Relaxed structures from a DFT study of these cases:
- Mo(CO)6 adsorbed on amorphous SiO2 with 4.1 Si-CH3 per nm²
- the reaction Mo(CO)6 → Mo(CO)5* + CO on amorphous SiO2 with 4.1 Si-CH3 per nm²
- the reaction Mo(CO)6 → MoC6O6(CH3)* (in which the surface's Si-C bond parts, with what it took from the surface in brackets) on amorphous SiO2 with 4.1 Si-CH3 per nm²

They can include metastable forms and reference structures, such as a clean host or a free molecule. Learned potentials proposed many of the starting structures, and made any amorphous part.

A slab (C11H24MoO59Si29), relaxed in r2SCAN+rVV10 with the first 34 atoms held:
124
Lattice="12.0481 0 0 -0.1842 12.0409 0 0 0 32.5" pbc="T T F"
H 6.495 8.504 6
H 1.397 2.37 6.221
H 5.891 4.253 6.189
H 11.44 11.547 6.236
O 0.269 11.59 6.618
O 0.771 2.226 6.933
O 8.161 3.645 7.092
H 10.634 4.226 7.212
Si 6.606 3.958 7.436
Si 6.571 8.685 7.449
Si 0.771 0.764 7.654
O 7.192 10.182 7.744
H 2.94 4.14 7.884
Si 9.444 3.98 8.027
O 5.941 2.668 8.148
O 7.549 7.546 8.092
O 5.076 8.57 8.086
O 2.237 0.405 8.21
O 6.488 5.182 8.481
O 9.145 0.083 8.704
O 11.695 0.874 8.784
O 9.067 5.368 8.81
O 3.884 10.753 8.875
O 9.703 2.679 8.951
Si 7.654 6.183 8.968
Si 7.948 10.878 9
Si 3.326 0.06 9.346
Si 10.2 1.178 9.301
Si 4.285 9.267 9.312
O 8.806 9.659 9.647
O 2.968 8.441 9.835
O 6.863 11.426 10.101
O 5.329 9.28 10.562
O 2.308 11.819 10.685
Si 3.001 4.306 9.334
O 3.005 5.9 9.481
O 4.47 1.162 9.66
Si 5.358 2.516 9.667
O 4.367 3.741 9.987
O 1.779 3.633 10.165
O 7.338 6.45 10.528
Si 2.849 7.03 10.594
O 6.516 2.619 10.812
O 10.335 1.085 10.901
Si 9.22 9.489 11.206
O 1.417 6.809 11.327
O 10.691 10.07 11.449
O 11.712 3.27 11.576
O 4.14 7.04 11.592
Si 1.282 3.342 11.682
O 9.056 7.974 11.711
Si 7.097 11.457 11.712
O 9.019 3.139 11.815
Si 10.443 2.333 11.933
Si 5.001 8.39 11.915
Si 7.574 2.407 12.025
Si 7.726 7.077 11.963
Si 2.027 0.327 12.128
O 7.921 0.837 12.066
O 8.183 10.345 12.093
O 1.981 1.958 12.208
O 0.347 11.86 12.37
O 6.44 7.947 12.505
O 1.662 4.595 12.675
Si 1.171 6.154 12.8
Si 11.451 10.622 12.762
O 5.873 11.235 12.754
O 4.038 9.261 12.884
O 8.088 5.985 13.071
O 0.327 9.366 13.193
O 2.814 11.673 13.237
O 10.74 1.777 13.405
O 11.729 6.202 13.446
O 7.053 2.73 13.531
O 1.962 7.21 13.773
Si 3.388 10.317 13.917
O 10.414 11.209 13.878
H 10.407 4.323 14.179
H 8.928 3.457 14.285
Si 1.161 8.544 14.31
Si 6.014 11.207 14.409
Si 10.325 0.672 14.52
H 7.107 9.074 14.532
Si 8.58 5.849 14.634
H 8.308 10.341 14.694
O 8.759 0.983 14.847
C 9.486 4.245 14.758
O 2.282 9.573 14.83
O 6.225 0.684 14.926
Si 7.359 1.836 14.901
Si 11.335 6.643 15.012
O 9.745 6.962 14.999
C 7.305 10.045 14.989
O 4.546 10.713 14.987
O 0.08 8.035 15.385
H 6.295 5.472 15.46
H 6.76 7.165 15.581
C 7.116 6.142 15.718
H 0.361 0.761 15.793
H 9.743 3.956 15.774
H -0.024 4.39 15.841
C 11.347 0.86 16.03
H 7.275 9.93 16.073
C 11.963 5.403 16.235
C 7.121 2.792 16.447
H 11.193 1.838 16.49
H 6.095 3.162 16.48
H 0.919 5.708 16.537
H 7.791 3.629 16.6
H 11.103 0.095 16.769
H 7.345 6.017 16.777
O 3.657 2.086 16.876
C 3.917 0.984 17.045
H 11.348 5.384 17.137
H 7.247 2.101 17.283
C 2.132 10.669 17.379
Mo 4.141 11.049 17.386
O 1.014 10.473 17.534
C 4.488 9.049 17.654
O 4.661 7.929 17.818
C 6.086 11.477 17.791
O 7.143 11.733 18.164
C 3.886 11.297 19.298
O 3.739 11.446 20.432

A slab (C6H24O54Si29), relaxed in r2SCAN+rVV10 with the first 34 atoms held:
113
Lattice="12.0481 0 0 -0.1842 12.0409 0 0 0 32.5" pbc="T T F"
H 6.495 8.504 6
H 1.397 2.37 6.221
H 5.891 4.253 6.189
H 11.44 11.547 6.236
O 0.269 11.59 6.618
O 0.771 2.226 6.933
O 8.161 3.645 7.092
H 10.634 4.226 7.212
Si 6.606 3.958 7.436
Si 6.571 8.685 7.449
Si 0.771 0.764 7.654
O 7.192 10.182 7.744
H 2.94 4.14 7.884
Si 9.444 3.98 8.027
O 5.941 2.668 8.148
O 7.549 7.546 8.092
O 5.076 8.57 8.086
O 2.237 0.405 8.21
O 6.488 5.182 8.481
O 9.145 0.083 8.704
O 11.695 0.874 8.784
O 9.067 5.368 8.81
O 3.884 10.753 8.875
O 9.703 2.679 8.951
Si 7.654 6.183 8.968
Si 7.948 10.878 9
Si 3.326 0.06 9.346
Si 10.2 1.178 9.301
Si 4.285 9.267 9.312
O 8.806 9.659 9.647
O 2.968 8.441 9.835
O 6.863 11.426 10.101
O 5.329 9.28 10.562
O 2.308 11.819 10.685
Si 2.997 4.306 9.335
O 2.989 5.9 9.479
O 4.468 1.165 9.659
Si 5.356 2.518 9.666
O 4.366 3.745 9.985
O 1.779 3.63 10.172
O 7.331 6.455 10.527
Si 2.85 7.031 10.594
O 6.512 2.622 10.815
O 10.332 1.085 10.901
Si 9.224 9.486 11.204
O 1.421 6.818 11.338
O 10.703 10.049 11.439
O 11.709 3.27 11.581
O 4.148 7.028 11.582
Si 1.28 3.34 11.688
O 9.045 7.975 11.715
Si 7.104 11.453 11.711
O 9.016 3.141 11.82
Si 10.44 2.333 11.932
Si 4.982 8.397 11.916
Si 7.57 2.406 12.026
Si 7.706 7.088 11.962
Si 2.027 0.321 12.131
O 7.921 0.838 12.067
O 8.204 10.355 12.093
O 1.976 1.956 12.215
O 0.338 11.862 12.355
O 6.425 7.959 12.513
O 1.652 4.597 12.683
Si 11.458 10.614 12.748
O 5.884 11.215 12.743
Si 1.168 6.158 12.806
O 3.969 9.247 12.849
O 8.067 5.989 13.068
O 0.338 9.366 13.191
O 2.794 11.663 13.247
O 10.735 1.774 13.406
O 11.716 6.209 13.439
O 7.052 2.723 13.537
O 1.95 7.203 13.799
Si 3.383 10.306 13.932
O 10.416 11.197 13.864
H 10.398 4.317 14.176
H 8.923 3.443 14.296
Si 1.163 8.554 14.324
Si 5.997 11.184 14.405
Si 10.321 0.656 14.504
Si 8.567 5.841 14.622
H 7.132 9.071 14.677
H 8.321 10.358 14.747
C 9.477 4.241 14.756
O 6.213 0.665 14.927
O 8.76 0.971 14.851
Si 7.347 1.806 14.893
O 2.268 9.583 14.865
O 4.567 10.656 14.945
Si 11.321 6.653 14.999
O 9.727 6.956 15.001
C 7.315 10.08 15.046
H 6.296 5.422 15.449
O 0.055 8.048 15.383
H 6.724 7.125 15.569
C 7.1 6.11 15.71
H 0.36 0.721 15.777
H 9.737 3.966 15.776
H -0.052 4.397 15.841
C 11.348 0.828 16.017
H 7.258 10.061 16.137
C 11.959 5.415 16.223
H 11.202 1.803 16.487
C 7.118 2.745 16.457
H 6.094 3.121 16.495
H 0.924 5.713 16.499
H 7.795 3.574 16.63
H 11.094 0.058 16.748
H 7.335 5.986 16.769
H 11.362 5.417 17.138
H 7.23 2.031 17.276
